Relaxed structures: F-43m AlSb(110) on Pnma Ca2Ge(011)

3 cells of AlSb(110) on 1 of Ca2Ge(011), with [1-1-2] along [100]; the film is strained by +0.9% and −4.4% in the plane and +1.1% along its normal. The learned potential PET-MAD placed the film on the substrate, for up to three pairs of terminations. DFT then relaxed up to 6 Å on each side of the interface, with the rest of the substrate held and the rest of the film rigid, and the same atoms of each slab alone.

The interface (33 Al, 48 Ca, 24 Ge and 33 Sb atoms), relaxed in r2SCAN+rVV10:
138
Lattice="7.6155 0 0 0 10.2095 0 0 0 61.44" pbc="T T F"
Ca 3.221 3.78 6.791
Ca 0.574 8.887 6.798
Ca 6.296 1.536 7.494
Ca 5.124 6.643 7.494
Ge 1.701 1.372 7.742
Ge 2.105 6.477 7.741
Ca 0.832 4.005 8.924
Ge 5.499 4.047 8.875
Ca 2.976 9.109 8.919
Ge 5.92 9.154 8.878
Ca 3.775 2.023 10.15
Ca 0.034 7.133 10.154
Ca 0.181 0.772 10.629
Ca 3.627 5.876 10.627
Ca 6.441 3.888 11.771
Ca 4.983 8.993 11.771
Ge 1.877 3.675 11.885
Ge 1.931 8.78 11.885
Ge 5.685 1.345 13.134
Ge 5.738 6.449 13.134
Ca 2.633 1.132 13.248
Ca 1.175 6.237 13.248
Ca 3.948 4.218 14.33
Ca 7.475 9.322 14.33
Ca 0.141 3.081 14.94
Ca 3.667 8.185 14.94
Ca 4.983 1.061 16.022
Ca 6.441 6.166 16.022
Ge 1.931 0.849 16.136
Ge 1.877 5.954 16.136
Ge 5.685 3.623 17.385
Ge 5.738 8.728 17.385
Ca 2.633 3.411 17.499
Ca 1.175 8.515 17.499
Ca 7.475 1.391 18.581
Ca 3.948 6.496 18.581
Ca 3.667 0.254 19.19
Ca 0.141 5.359 19.19
Ca 4.983 3.339 20.273
Ca 6.441 8.444 20.273
Ge 1.931 3.127 20.387
Ge 1.877 8.232 20.387
Ge 5.738 0.796 21.636
Ge 5.685 5.901 21.636
Ca 1.175 0.584 21.749
Ca 2.633 5.689 21.749
Ca 7.475 3.669 22.832
Ca 3.948 8.774 22.832
Ca 3.667 2.532 23.441
Ca 0.141 7.637 23.441
Ca 6.441 0.513 24.523
Ca 4.983 5.617 24.523
Ge 1.877 0.3 24.637
Ge 1.931 5.405 24.637
Ca 1.151 2.892 25.95
Ge 5.738 3.075 25.886
Ge 5.685 8.179 25.886
Ca 2.622 7.976 26.079
Ca 3.873 0.914 27.096
Ca 7.364 5.938 27.073
Ca 3.881 4.673 27.522
Ca 7.493 9.933 27.624
Ge 2.065 2.769 28.665
Ca 6.787 2.756 28.97
Ge 1.635 8.033 29.099
Ca 4.574 7.851 29.227
Ge 5.168 0.439 29.697
Ca 1.332 5.295 29.884
Ge 5.995 5.367 30.05
Ca 2.295 0.427 30.401
Ca 4.048 3.299 31.034
Ca 7.113 8.527 31.127
Al 5.052 0.519 32.246
Al 6.971 4.328 32.176
Al 2.205 7.474 32.178
Sb 7.466 1.572 32.305
Sb 4.598 8.193 32.625
Sb 1.953 4.915 32.703
Sb 3.539 1.549 34.395
Sb 0.837 8.444 34.407
Al 0.954 0.884 34.575
Sb 5.908 4.9 34.581
Al 5.951 7.508 34.735
Al 3.381 4.153 34.768
Al 4.699 0.796 36.713
Al 2.097 7.606 36.685
Sb 7.259 1.521 36.789
Al 7.189 4.123 36.774
Sb 4.644 8.388 36.834
Sb 2.077 4.989 36.868
Al 0.884 0.77 38.976
Sb 3.424 1.559 38.976
Al 3.422 4.174 38.976
Sb 5.963 4.963 38.976
Al 5.961 7.577 38.976
Sb 0.886 8.366 38.976
Al 4.692 0.77 41.18
Sb 7.232 1.559 41.18
Al 7.23 4.174 41.18
Sb 2.155 4.963 41.18
Al 2.153 7.577 41.18
Sb 4.694 8.366 41.18
Al 0.884 0.77 43.384
Sb 3.424 1.559 43.384
Al 3.422 4.174 43.384
Sb 5.963 4.963 43.384
Al 5.961 7.577 43.384
Sb 0.886 8.366 43.384
Al 4.692 0.77 45.589
Sb 7.232 1.559 45.589
Al 7.23 4.174 45.589
Sb 2.155 4.963 45.589
Al 2.153 7.577 45.589
Sb 4.694 8.366 45.589
Al 0.884 0.77 47.793
Sb 3.424 1.559 47.793
Al 3.422 4.174 47.793
Sb 5.963 4.963 47.793
Al 5.961 7.577 47.793
Sb 0.886 8.366 47.793
Al 4.715 0.764 49.97
Sb 7.263 1.546 50.021
Al 7.253 4.168 49.97
Sb 2.186 4.949 50.021
Al 2.176 7.571 49.97
Sb 4.724 8.353 50.021
Sb 3.421 1.564 52.148
Sb 5.959 4.967 52.148
Sb 0.882 8.37 52.148
Al 0.867 0.79 52.3
Al 3.405 4.193 52.3
Al 5.944 7.596 52.3
Al 5.088 0.439 53.834
Al 0.012 3.842 53.834
Al 2.55 7.245 53.834
Sb 7.388 1.392 54.67
Sb 2.311 4.795 54.67
Sb 4.849 8.198 54.67

The strained slab of F-43m AlSb(110) alone (33 Al and 33 Sb atoms), relaxed in r2SCAN+rVV10:
66
Lattice="7.6155 0 0 0 10.2095 0 0 0 35.84" pbc="T T F"
Sb 7.37 1.396 6.637
Sb 2.294 4.799 6.636
Sb 4.832 8.202 6.636
Al 5.069 0.445 7.469
Al 7.609 3.847 7.47
Al 2.532 7.25 7.47
Al 0.847 0.796 9.006
Al 3.386 4.199 9.006
Al 5.925 7.602 9.006
Sb 3.4 1.572 9.155
Sb 5.939 4.976 9.155
Sb 0.863 8.378 9.154
Al 4.695 0.769 11.335
Sb 7.24 1.553 11.285
Al 7.234 4.173 11.335
Sb 2.163 4.956 11.284
Al 2.157 7.575 11.335
Sb 4.702 8.359 11.284
Al 0.867 0.775 13.51
Sb 3.407 1.563 13.51
Al 3.405 4.178 13.51
Sb 5.946 4.967 13.51
Al 5.944 7.581 13.51
Sb 0.869 8.37 13.51
Al 4.675 0.775 15.714
Sb 7.215 1.563 15.714
Al 7.213 4.178 15.714
Sb 2.138 4.967 15.714
Al 2.136 7.581 15.714
Sb 4.677 8.37 15.714
Al 0.867 0.775 17.918
Sb 3.407 1.563 17.918
Al 3.405 4.178 17.918
Sb 5.946 4.967 17.918
Al 5.944 7.581 17.918
Sb 0.869 8.37 17.918
Al 4.675 0.775 20.122
Sb 7.215 1.563 20.122
Al 7.213 4.178 20.122
Sb 2.138 4.967 20.122
Al 2.136 7.581 20.122
Sb 4.677 8.37 20.122
Al 0.867 0.775 22.327
Sb 3.407 1.563 22.327
Al 3.405 4.178 22.327
Sb 5.946 4.967 22.327
Al 5.944 7.581 22.327
Sb 0.869 8.37 22.327
Al 4.698 0.768 24.504
Al 7.236 4.172 24.504
Al 2.159 7.575 24.504
Sb 7.246 1.55 24.555
Sb 2.169 4.954 24.555
Sb 4.707 8.357 24.555
Sb 3.404 1.568 26.682
Sb 5.942 4.971 26.682
Sb 0.865 8.374 26.682
Al 0.85 0.794 26.834
Al 3.388 4.197 26.834
Al 5.927 7.6 26.834
Al 5.072 0.443 28.368
Al 7.61 3.846 28.368
Al 2.533 7.249 28.368
Sb 7.371 1.396 29.204
Sb 2.294 4.799 29.204
Sb 4.832 8.202 29.204
